Relaxed surfaces of Ag3Si3Ge2P6 (I-43m)

Miller indices refer to the conventional cell with roughly a = 10.1 Å. A slab's termination, or an adsorbate's site, needn't be the most stable one. Unless it was free, the lattice is the bulk crystal's, which may come from another functional.

A (110) slab (12 Ag, 8 Ge, 24 P and 12 Si atoms), relaxed in r2SCAN with the first 21 atoms held:
56
Lattice="8.8479 0 0 -2.9493 8.3418 0 0 0 27.4196" pbc="T T F"
Ge 1.24 1.753 11.387
Si 4.424 3.128 12.618
Si 1.475 5.214 12.618
P 3.727 5.271 12.561
P 6.677 3.149 12.697
P 0.744 7.345 12.697
Ag 7.681 0.825 12.995
Ag -1.783 7.517 12.995
Ge 5.129 0 14.424
Ag 1.167 1.65 14.424
P 3.693 1.995 14.424
P 0.65 4.147 14.424
Ge -1.71 4.835 14.424
Ag 4.732 6.692 14.424
Ag 7.681 0.825 15.853
Ag -1.783 7.517 15.853
Si 4.424 3.128 16.23
P 6.677 3.149 16.152
Si 1.475 5.214 16.23
P 0.744 7.345 16.152
P 3.727 5.271 16.288
P 6.505 0.275 7.006
P -1.909 6.225 7.006
Ge 4.265 0.98 7.429
Ge -0.497 4.348 7.429
Ag 4.45 6.293 7.527
Ag 1.89 2.673 7.605
Ag 4.292 3.55 8.731
Ag 1.917 5.23 8.731
Si 7.323 1.013 8.905
P 6.768 3.205 8.903
Si -1.486 7.242 8.905
P 0.766 7.449 8.903
P 0.726 1.027 9.059
Ge 4.216 5.962 10.281
Si 4.444 0.001 10.821
P 3.617 2.099 10.799
P 0.773 4.11 10.799
Si -1.48 4.19 10.821
P 6.561 6.291 10.825
P 3.744 8.282 10.825
Ge 1.192 1.685 17.561
P 3.565 2.068 18.022
P 0.761 4.051 18.022
P 6.583 6.26 18.018
P 3.708 8.294 18.018
Si 7.361 4.121 18.098
Si 1.432 8.314 18.098
Ge 4.236 5.991 18.552
Si 7.48 1.268 19.596
Si -1.298 7.475 19.596
Ag 4.428 3.627 19.702
Ag 1.943 5.384 19.702
P 0.783 1.107 20.03
P 6.839 3.299 20.108
P 0.83 7.548 20.108

A (110) slab (12 Ag, 8 Ge, 24 P and 12 Si atoms), relaxed in r2SCAN:
56
Lattice="8.8479 0 0 -2.9493 8.3418 0 0 0 28.8905" pbc="T T F"
P -2.026 5.795 7.464
P 0.898 3.114 7.944
P 6.129 2.258 7.986
Si -1.231 3.828 8.507
Ge 4.741 6.296 8.625
Si -1.148 7.383 8.842
P 1.035 7.425 8.84
Si 7.333 0.593 8.915
P 0.68 1.18 9.022
Ag 2.046 5.025 9.302
Ag 4.381 3.134 9.595
Ge 4.151 0.587 10.652
P -2.167 6.485 10.712
Ag 1.905 2.5 10.816
P 6.471 0.038 10.934
Ge -0.789 4.492 10.85
Ag 4.077 5.897 11.148
Ag 1.463 5.063 12.175
Ag 4.028 3.456 12.398
P 6.552 3.387 12.477
Si 7.262 1.257 12.619
Si -1.597 7.526 12.63
P 0.651 7.496 12.589
P 0.668 1.324 12.735
Ge 4.049 6.147 13.848
P 6.537 0.125 14.441
P 0.639 4.296 14.449
Si 7.227 4.346 14.418
P 6.397 6.441 14.399
Si 4.278 0.175 14.472
P 3.447 2.27 14.491
Ge 1.1 1.976 15.042
P 3.617 5.495 16.155
P 6.549 3.325 16.301
Si 4.301 3.355 16.26
Si 1.364 5.428 16.272
P 0.654 7.558 16.413
Ag -1.87 7.627 16.492
Ag 7.362 0.892 16.716
Ag 1.128 1.726 17.743
Ge 5.109 0.321 18.04
P 0.572 4.209 17.957
Ag 4.854 6.671 18.075
P 3.731 2.314 18.178
Ge 7.1 4.758 18.239
Ag -1.518 7.305 19.296
Ag 7.945 0.854 19.588
P 3.629 5.35 19.868
Si 4.751 3.212 20.048
Si 1.435 4.764 19.976
P 6.933 3.254 20.05
Ge 1.792 2.125 20.266
Si 1.718 7.999 20.383
P 0.231 6.429 20.904
P 3.847 7.285 20.947
P 3.873 1.625 21.426

A (211) slab (18 Ag, 12 Ge, 36 P and 18 Si atoms), relaxed in r2SCAN with the first 33 atoms held:
84
Lattice="8.8479 0 0 0 14.4485 0 0 0 27.7837" pbc="T T F"
Ge 4.189 4.187 11.474
Ge 4.189 10.261 11.474
P 6.642 7.224 11.716
P 6.548 3.591 11.819
P 6.548 10.857 11.819
Ag 4.732 0 12.242
Si 7.373 5.418 12.849
Si 7.373 9.03 12.849
P 0.744 1.727 12.895
P 0.778 5.497 12.87
P 0.778 8.952 12.87
P 0.744 12.721 12.895
Ag 7.065 1.429 13.067
Ag 7.065 13.02 13.067
P 3.727 3.591 13.813
P 3.727 10.857 13.813
Ge 2.179 0 13.892
Si 1.475 3.612 13.892
P 3.599 7.224 13.868
Si 1.475 10.836 13.892
Ge 1.24 7.224 14.556
Ag 4.732 1.429 14.717
Ag 4.732 13.02 14.717
Si 4.424 5.418 14.935
Si 4.424 9.03 14.935
P 6.677 5.361 14.992
P 6.677 9.088 14.992
Ag 7.065 0 15.542
Ge 7.138 3.037 15.645
Ge 7.138 11.412 15.645
P 0.744 0 15.887
P 0.65 3.633 15.989
P 0.65 10.815 15.989
P 3.982 0 7.327
P 3.733 3.633 7.544
P 3.733 10.815 7.544
Ag 1.586 0 7.642
Ge 1.656 2.625 7.604
Ge 1.656 11.824 7.604
P 6.836 5.484 8.488
P 6.836 8.964 8.488
Si 4.479 1.808 8.581
Si 4.479 12.641 8.581
P 6.734 1.756 8.653
P 6.734 12.692 8.653
Ag 4.365 5.529 9.097
Ag 4.365 8.919 9.097
P 0.785 3.649 9.64
P 0.785 10.8 9.64
Si 7.353 3.672 9.674
Ge 7.958 7.224 9.658
Si 7.353 10.776 9.674
P 0.596 0 9.851
Ge 7.069 0 10.294
Ag 1.754 5.822 10.478
Ag 1.754 8.627 10.478
Si 1.515 1.846 10.785
P 3.767 1.862 10.786
Si 1.515 12.603 10.785
P 3.767 12.586 10.786
Ag 4.118 7.224 11.377
Ag 7.907 7.224 16.069
Si 1.492 1.822 17.041
P 3.742 1.779 17.033
Si 1.492 12.626 17.041
P 3.742 12.67 17.033
P 3.789 5.447 17.116
Ag 1.301 5.814 17.053
Ag 1.301 8.635 17.053
P 3.789 9.002 17.116
P 6.531 3.595 18.004
P 6.531 10.853 18.004
P 6.511 0 18.247
Ge 4.918 7.224 18.303
Si 4.282 3.568 18.38
Ag 7.43 5.86 18.375
Ag 7.43 8.589 18.375
Si 4.282 10.88 18.38
Ge 4.03 0 18.682
Si 7.645 1.84 18.658
Si 7.645 12.608 18.658
P 0.86 2.257 19.185
P 0.86 12.191 19.185
Ag 1.499 0 19.73

A (111) slab (24 Ag, 16 Ge, 48 P and 24 Si atoms), relaxed in r2SCAN with the first 56 atoms held:
112
Lattice="14.4485 0 0 7.2242 12.5128 0 0 0 24.7775" pbc="T T F"
P 10.857 6.269 10.149
P 18.04 6.269 10.149
P 14.448 12.488 10.149
P 5.497 3.174 10.243
P 8.952 3.174 10.243
P 7.224 6.166 10.243
P 12.721 3.149 10.278
P 16.176 3.149 10.278
P 9.088 9.442 10.278
P 19.809 9.442 10.278
P 10.815 12.434 10.278
P 18.082 12.434 10.278
Ge 14.448 4.835 10.739
Ag 13.02 7.517 10.666
Ag 15.877 7.517 10.666
Ag 14.448 9.992 10.666
Ge 11.412 10.095 10.739
Ge 17.485 10.095 10.739
Si 5.418 1.043 10.974
Si 9.03 1.043 10.974
Si 3.612 4.171 10.974
Si 10.836 4.171 10.974
Si 5.418 7.299 10.974
Si 9.03 7.299 10.974
Ag 1.429 0.825 11.282
Ag 13.02 0.825 11.282
Ag 7.224 10.863 11.282
Ge 7.224 4.171 11.679
P 14.448 4.147 13.099
P 10.815 10.439 13.099
P 18.082 10.439 13.099
P 5.361 1.1 13.227
P 9.088 1.1 13.227
P 3.633 4.092 13.227
P 10.815 4.092 13.227
P 5.497 7.32 13.227
P 8.952 7.32 13.227
P 12.721 7.345 13.193
P 16.176 7.345 13.193
P 14.448 10.336 13.193
Ag 14.448 1.65 13.616
Ag 8.653 11.688 13.616
Ag 20.244 11.688 13.616
Ge 3.037 1.753 13.689
Ge 11.412 1.753 13.689
Ge 7.224 9.006 13.689
Si 12.642 5.214 13.924
Si 16.255 5.214 13.924
Si 10.836 8.342 13.924
Si 18.061 8.342 13.924
Si 12.642 11.47 13.924
Si 16.255 11.47 13.924
Ag 7.224 2.521 14.232
Ag 5.795 4.996 14.232
Ag 8.653 4.996 14.232
Ge 14.448 8.342 14.628
P 3.489 2.014 6.903
P 10.96 2.014 6.903
P 7.224 8.484 6.903
P 12.718 5.208 7.026
P 16.179 5.208 7.026
P 10.87 8.41 7.026
P 18.027 8.41 7.026
P 12.6 11.407 7.026
P 16.297 11.407 7.026
P 14.448 2.187 7.182
P 9.118 11.419 7.182
P 19.779 11.419 7.182
Ge 0 0 7.825
Ge 7.224 0.102 7.754
Ge 3.7 6.206 7.754
Ge 10.748 6.206 7.754
Ag 5.41 3.123 7.852
Ag 9.039 3.123 7.852
Ag 7.224 6.266 7.852
Si 3.688 0.047 7.981
Si 10.76 0.047 7.981
Si 1.885 3.17 7.981
Si 12.564 3.17 7.981
Si 5.421 9.295 7.981
Si 9.028 9.295 7.981
Ag 14.448 6.569 8.331
Ag 12.914 9.228 8.331
Ag 15.983 9.228 8.331
P 3.574 2.064 16.03
P 10.874 2.064 16.03
P 7.224 8.385 16.03
P 14.448 2.066 16.19
P 12.442 5.198 16.192
P 16.455 5.198 16.192
P 10.722 8.176 16.192
P 18.174 8.176 16.192
P 9.013 11.48 16.19
P 19.884 11.48 16.19
P 12.729 11.651 16.192
P 16.168 11.651 16.192
Ag 5.743 3.316 16.434
Ag 8.706 3.316 16.434
Ag 7.224 5.881 16.434
Ag 14.448 6.598 16.615
Ag 12.938 9.214 16.615
Ag 15.959 9.214 16.615
Ge 7.224 0.764 16.731
Ge 4.273 5.875 16.731
Ge 10.175 5.875 16.731
Si 3.581 0.047 17.004
Si 10.867 0.047 17.004
Si 1.832 3.078 17.004
Si 12.617 3.078 17.004
Si 5.474 9.388 17.004
Si 8.974 9.388 17.004
Ge 0 0 17.611

A (321) slab (24 Ag, 16 Ge, 48 P and 24 Si atoms), relaxed in r2SCAN with the first 50 atoms held:
112
Lattice="8.8479 0 0 -2.9493 22.0704 0 0 0 27.5425" pbc="T T F"
Ag 1.783 4.747 11.581
P 0.778 9.847 11.642
Si 7.373 9.853 11.723
P 6.677 15.289 11.729
Si 4.424 15.37 11.723
Ag 1.783 7.553 12.121
Ge 4.189 2.992 12.189
Ag 1.783 20.806 12.151
P 6.548 2.342 12.414
P 0.65 13.404 12.382
P -2.206 18.986 12.465
Ag 4.116 5.994 12.661
Ag 4.116 19.247 12.691
P 6.642 5.929 12.999
P 0.778 16.982 13.015
P 0.744 0.308 13.118
Si 1.475 11.429 13.089
P 3.727 11.362 13.134
Ge -1.71 13.274 13.058
Si -1.475 16.947 13.089
Ag 4.116 22.053 13.231
Ge 4.189 8.957 13.336
Si 7.373 3.941 13.771
P 0.778 4.014 13.807
P 6.548 9.477 13.787
Si 1.475 14.976 13.771
P 3.727 15.022 13.839
Ge -0.77 20.494 13.771
Ag 1.783 18.935 14.311
P 3.727 1.965 14.373
Si 1.475 1.971 14.454
P 0.778 7.407 14.46
Si 7.373 7.488 14.454
Ag 4.732 12.923 14.882
Ge 4.189 17.181 14.919
Ag 1.783 21.741 14.851
P 3.599 5.522 15.113
P 6.548 16.53 15.144
P 0.744 11.104 15.196
Ag 7.065 11.364 15.422
Ag 4.116 20.182 15.392
P 3.727 9.1 15.746
P -2.206 20.117 15.73
Si 4.424 3.547 15.819
Ge 1.24 5.392 15.789
Si 1.475 9.065 15.819
P 0.744 14.496 15.849
P 6.677 3.48 15.865
Ag -1.783 14.171 15.962
Ge 7.138 1.074 16.067
P 1.111 21.831 7.33
Ag -1.263 21.888 7.703
Ge 1.58 2.403 8.049
P 3.774 19.772 8.14
P 3.703 3.319 8.216
Si 1.654 20.149 8.596
P -2.129 17.934 8.662
P 6.729 1.298 8.895
Si 4.479 1.378 8.912
Si 4.613 18.068 9.232
P 6.875 4.913 9.524
P 3.679 10.32 9.603
Ag -1.032 15.974 9.685
Ge 1.57 11.274 9.788
P -2.36 21.335 9.756
Ag 4.404 4.807 10.12
P 3.938 13.89 10.132
P 6.829 8.294 10.233
Ag 1.499 14 10.177
Ge 4.091 21.354 10.211
P 0.783 2.857 10.302
Si 7.363 2.907 10.337
Si -1.529 19.313 10.323
P 0.754 19.23 10.393
Ge 1.272 16.821 10.626
Ag 4.35 8.148 10.753
Ge 7.993 6.366 11.017
Si 4.453 11.86 10.998
Si 1.501 0.864 11.072
P 3.761 0.871 11.054
P 6.714 11.913 11.08
P 3.6 17.368 11.054
P 0.65 1.579 16.51
Si -1.465 18.108 16.513
P 0.786 18.138 16.506
Si 4.391 7.096 16.579
P 6.642 7.261 16.56
Ge 1.98 12.554 16.701
Ag 4.721 11.087 16.894
P 3.547 16.135 17.139
P 0.799 21.622 17.177
Si -1.449 21.678 17.211
Ge 7.285 9.462 17.322
Ag 4.487 13.858 17.348
Ag 7.807 5.266 17.367
Si 1.289 16.096 17.441
Ag 1.304 3.651 17.845
P 0.681 8.988 17.897
P 3.784 3.159 17.97
P 3.556 19.657 18.027
Si 4.662 17.757 18.068
Ag 1.46 6.604 18.208
P 6.544 1.133 18.489
P -2.119 17.249 18.516
Ge 1.083 19.569 18.464
P 3.926 6.759 18.71
Si 4.288 1.056 18.838
Ge 5.297 4.863 18.808
Si 4.707 21.363 18.802
Ag 7.46 3.289 19.164
P -2.077 21.676 19.397
Ag -1.454 19.351 19.488

A (332) slab (30 Ag, 20 Ge, 60 P and 30 Si atoms), relaxed in r2SCAN with the first 55 atoms held:
140
Lattice="14.4485 0 0 0 16.9424 0 0 0 25.602" pbc="T T F"
P 0 14.978 10.9
Si 3.612 2.31 10.982
Si 10.836 2.31 10.982
P 3.633 14.947 11.036
P 10.815 14.947 11.036
Si 1.806 16.172 11.526
Si 12.642 16.172 11.526
P 5.361 12 11.556
P 9.088 12 11.556
Ge 0 2.433 11.676
Ag 0 12.609 11.843
Ge 3.037 12.724 11.897
Ge 11.412 12.724 11.897
Ag 5.795 16.011 11.867
Ag 8.653 16.011 11.867
P 3.591 8.853 11.982
P 10.857 8.853 11.982
P 7.224 8.768 12.093
Ag 1.429 10.172 12.274
Ag 13.02 10.172 12.274
Ag 7.224 13.574 12.298
P 5.497 5.822 12.614
P 8.952 5.822 12.614
Si 5.418 10.011 12.615
Si 9.03 10.011 12.615
P 1.727 5.804 12.652
P 12.721 5.804 12.652
Ge 0 7.544 12.813
P 7.224 2.656 13.078
P 3.591 2.625 13.214
P 10.857 2.625 13.214
Si 3.612 6.931 13.16
Si 10.836 6.931 13.16
Si 5.418 3.851 13.705
Si 9.03 3.851 13.705
P 1.864 16.621 13.735
P 12.585 16.621 13.735
Ge 7.224 7.054 13.854
Ag 7.224 0.288 14.022
Ag 1.429 3.69 14.046
Ag 13.02 3.69 14.046
Ge 4.187 0.402 14.076
Ge 10.261 0.402 14.076
P 3.633 13.474 14.161
P 10.815 13.474 14.161
P 0 13.389 14.271
Ag 0 1.253 14.476
Ag 5.795 14.793 14.452
Ag 8.653 14.793 14.452
P 1.727 10.442 14.792
P 5.497 10.424 14.83
P 8.952 10.424 14.83
P 12.721 10.442 14.792
Si 1.806 14.632 14.794
Si 12.642 14.632 14.794
P 5.198 2.626 7.102
P 9.251 2.626 7.102
P 3.624 16.375 7.444
P 10.824 16.375 7.444
P 7.224 16.568 7.563
Ge 2.958 2.803 7.78
Ge 11.491 2.803 7.78
Ag 0 2.923 7.904
Ag 1.468 0.466 8.072
Ag 12.981 0.466 8.072
P 5.305 13.322 8.146
P 9.144 13.322 8.146
P 1.726 13.399 8.112
P 12.722 13.399 8.112
Si 5.299 0.696 8.188
Si 9.149 0.696 8.188
Ag 7.224 3.763 8.178
Ge 0 15.008 8.503
P 7.224 10.304 8.642
Ge 7.224 14.506 8.557
P 3.608 10.25 8.678
P 10.841 10.25 8.678
Si 3.505 14.585 8.769
Si 10.943 14.585 8.769
P 1.87 7.312 9.146
P 12.578 7.312 9.146
Si 5.414 11.388 9.348
Si 9.035 11.388 9.348
P 3.566 4.194 9.716
P 10.883 4.194 9.716
Ge 4.058 8.142 9.691
Ag 7.224 8.051 9.661
Ge 10.39 8.142 9.691
Ag 1.498 11.384 9.669
Ag 12.95 11.384 9.669
P 0 4.217 10.013
Ag 5.675 5.659 10.026
Ag 8.774 5.659 10.026
Ag 0 8.816 10.12
P 5.473 1.129 10.442
P 8.976 1.129 10.442
Si 1.821 5.484 10.398
Si 12.627 5.484 10.398
P 1.709 1.223 10.495
P 12.739 1.223 10.495
Ge 7.224 2.838 10.625
Ge 7.224 12.14 15.018
P 0 7.371 15.277
P 3.479 7.181 15.432
P 10.97 7.181 15.432
Si 3.609 11.559 15.39
Si 10.839 11.559 15.39
Ag 5.737 8.149 15.762
Ag 8.711 8.149 15.762
P 5.202 4.265 15.937
P 9.247 4.265 15.937
Ge 0 11.665 15.942
Ag 0 4.971 16.066
Ag 7.224 5.682 16.133
Si 1.753 8.536 16.069
Si 12.696 8.536 16.069
Ge 2.9 4.986 16.234
Ge 11.549 4.986 16.234
P 3.622 1.111 16.325
P 10.826 1.111 16.325
P 7.224 1.217 16.524
Ag 1.47 2.441 16.524
Ag 12.978 2.441 16.524
Si 5.355 2.307 17.044
Si 9.094 2.307 17.044
P 5.43 15.217 17.046
P 9.019 15.217 17.046
P 1.727 15.257 16.985
P 12.721 15.257 16.985
Ge 0 16.923 17.089
P 7.224 11.873 17.506
Si 5.385 13.103 17.502
Si 9.063 13.103 17.502
P 3.683 11.735 17.619
P 10.766 11.735 17.619
Ag 1.512 12.919 17.706
Ag 12.936 12.919 17.706
Si 3.573 16.348 17.818
Si 10.875 16.348 17.818
Ge 7.224 16.376 18.275
